Relaxed surfaces of Ga3AlSm4Sr4O16 (C2)

Miller indices refer to the conventional cell with roughly a = 7.6 Å, b = 7.6 Å, c = 12.3 Å, beta = 90.1°. A slab's termination, or an adsorbate's site, needn't be the most stable one. Unless it was free, the lattice is the bulk crystal's, which may come from another functional.

A (001) slab (1 Al, 3 Ga, 16 O, 4 Sm and 4 Sr atoms), relaxed in r2SCAN with the first 8 atoms held:
28
Lattice="5.4102 0 0 -0.0062 5.4102 0 0 0 25.8588" pbc="T T F"
Sm 2.6 2.822 11.647
Sr 5.4 0.012 11.682
O 2.571 5.179 11.909
O 0.222 2.821 12.081
O 2.911 2.641 13.948
O 5.302 0.265 14.072
Sr 2.693 0.036 14.274
Sm 5.314 2.63 14.368
O 5.126 2.58 7.843
O 2.807 0.272 7.884
Sr 0.004 5.387 8.054
Sm 2.858 2.527 8.255
O 1.457 3.927 9.658
Ga 0 2.706 9.829
O 1.314 1.343 9.911
O 4.08 4.075 9.896
Ga 2.687 5.397 9.902
O 3.923 1.498 10.131
O 1.363 4.046 15.864
O 1.334 1.442 16.048
O 4.03 4.01 16.028
Ga 5.355 0.02 16.056
Al 2.676 2.71 16.113
O 3.935 1.349 16.262
Sm 2.497 5.266 17.626
Sr 5.378 2.722 17.907
O 2.584 3.01 18.024
O 0.241 5.341 18.047

A (100) slab (3 Al, 9 Ga, 48 O, 12 Sm and 12 Sr atoms), relaxed in r2SCAN with the first 42 atoms held:
84
Lattice="7.6467 0 0 0 12.2652 0 0 0 26.9498" pbc="T T F"
O 0.001 6.342 11.444
O 7.603 0.171 11.498
Sm 5.616 1.653 11.542
O 5.976 3.94 11.459
O 1.658 4.113 11.464
Sr 1.929 1.748 11.564
Ga 1.909 6.069 11.562
Ga 5.732 6.162 11.56
Sr 5.752 10.484 11.558
Sm 1.793 10.578 11.58
O 3.779 12.06 11.624
O 3.825 5.889 11.678
O 5.482 8.119 11.658
O 2.153 8.291 11.663
O 0.111 10.277 13.242
O 3.926 2.069 13.252
Sm 3.834 7.852 13.343
Sr 0.001 4.334 13.467
O 1.95 6.11 13.475
O 5.709 6.11 13.475
Sr 0.001 7.886 13.483
O 1.979 12.243 13.475
Al 3.822 12.243 13.475
O 5.678 12.243 13.475
Ga 7.636 12.243 13.475
Sm 3.834 4.368 13.607
O 0.111 1.943 13.708
O 3.926 10.151 13.698
O 3.779 0.16 15.326
O 2.153 3.929 15.287
O 5.482 4.102 15.292
O 3.825 6.331 15.272
Sm 1.793 1.642 15.37
Sr 5.752 1.736 15.392
Ga 5.732 6.058 15.39
Ga 1.909 6.151 15.387
Sr 1.929 10.473 15.385
Sm 5.616 10.567 15.408
O 0.001 5.878 15.506
O 1.658 8.107 15.486
O 5.976 8.28 15.491
O 7.603 12.049 15.452
O 0.613 4.801 7.52
Ga 1.47 6.273 7.752
O 1.508 8.043 7.759
O 7.575 12.008 7.819
Sr 1.681 10.505 7.926
Sm 5.862 10.67 8.09
O 5.832 8.532 8.255
O 3.792 10.528 9.102
Al 7.642 0.4 9.535
O 2.045 6.065 9.534
O 5.765 5.987 9.621
Sm 7.424 7.84 9.582
Sr 3.885 7.889 9.568
O 1.828 12.229 9.7
O 5.741 12.241 9.71
Ga 3.741 0.112 9.754
O 7.51 2.151 9.783
Sr 3.912 4.296 9.764
Sm 7.631 4.307 9.79
O 0.072 9.996 9.873
O 3.906 1.968 9.96
O 3.906 10.252 16.99
O 0.072 2.225 17.077
Sr 3.912 7.925 17.186
Sm 7.631 7.913 17.16
O 7.51 10.069 17.166
Ga 3.741 12.109 17.195
O 5.741 12.244 17.24
O 1.828 12.257 17.25
O 5.765 6.233 17.329
Sr 3.885 4.331 17.382
Sm 7.424 4.381 17.368
O 2.045 6.156 17.415
Al 7.642 11.82 17.414
O 3.792 1.693 17.847
O 5.832 3.688 18.695
Sm 5.862 1.55 18.86
Sr 1.681 1.715 19.024
O 7.575 0.213 19.131
O 1.508 4.177 19.191
Ga 1.47 5.948 19.198
O 0.613 7.419 19.43

A (001) slab (2 Al, 6 Ga, 32 O, 8 Sm and 8 Sr atoms), relaxed in r2SCAN with the first 29 atoms held:
56
Lattice="5.4102 0 0 -0.0062 5.4102 0 0 0 38.124" pbc="T T F"
O 0.222 2.821 12.081
O 2.911 2.641 13.948
O 5.302 0.265 14.072
Sr 2.693 0.036 14.274
Sm 5.314 2.63 14.368
O 1.336 4.007 15.85
Ga 5.377 0.018 16.038
O 1.373 1.426 16.038
Al 2.676 2.73 16.038
O 3.987 4.043 16.038
O 3.954 1.392 16.226
Sm 2.572 5.368 17.708
Sr 5.392 2.744 17.803
O 0.207 5.353 18.004
O 2.587 2.965 18.129
O 2.77 0.276 19.995
O 5.125 2.628 20.168
Sr 5.371 0.041 20.394
Sm 2.769 2.654 20.43
O 1.394 4.014 21.945
Ga 5.368 2.74 22.124
Ga 2.664 0.037 22.217
O 1.34 1.418 22.171
O 3.996 4.078 22.171
O 3.936 1.475 22.397
Sr 5.375 0.037 23.947
Sm 2.574 2.848 23.912
O 2.546 5.205 24.174
O 0.197 2.847 24.346
O 5.119 2.572 7.828
O 2.796 0.272 7.875
Sr 0.001 5.384 8.036
Sm 2.85 2.528 8.252
O 1.458 3.914 9.648
Ga 5.4 2.703 9.808
O 1.289 1.329 9.904
O 4.09 4.089 9.874
Ga 2.68 5.396 9.884
O 3.898 1.516 10.135
Sr 5.382 0.015 11.671
Sm 2.574 2.831 11.667
O 2.576 5.165 11.876
O 2.899 2.649 26.197
O 5.267 0.297 26.347
Sr 2.671 0.068 26.519
Sm 5.282 2.658 26.635
O 1.342 4.074 28.121
Ga 5.329 0.047 28.32
O 1.308 1.471 28.311
O 4.004 4.034 28.289
Al 2.651 2.735 28.385
O 3.908 1.376 28.533
Sm 2.472 5.293 29.882
Sr 5.352 2.75 30.173
O 2.555 3.037 30.29
O 0.215 5.364 30.309
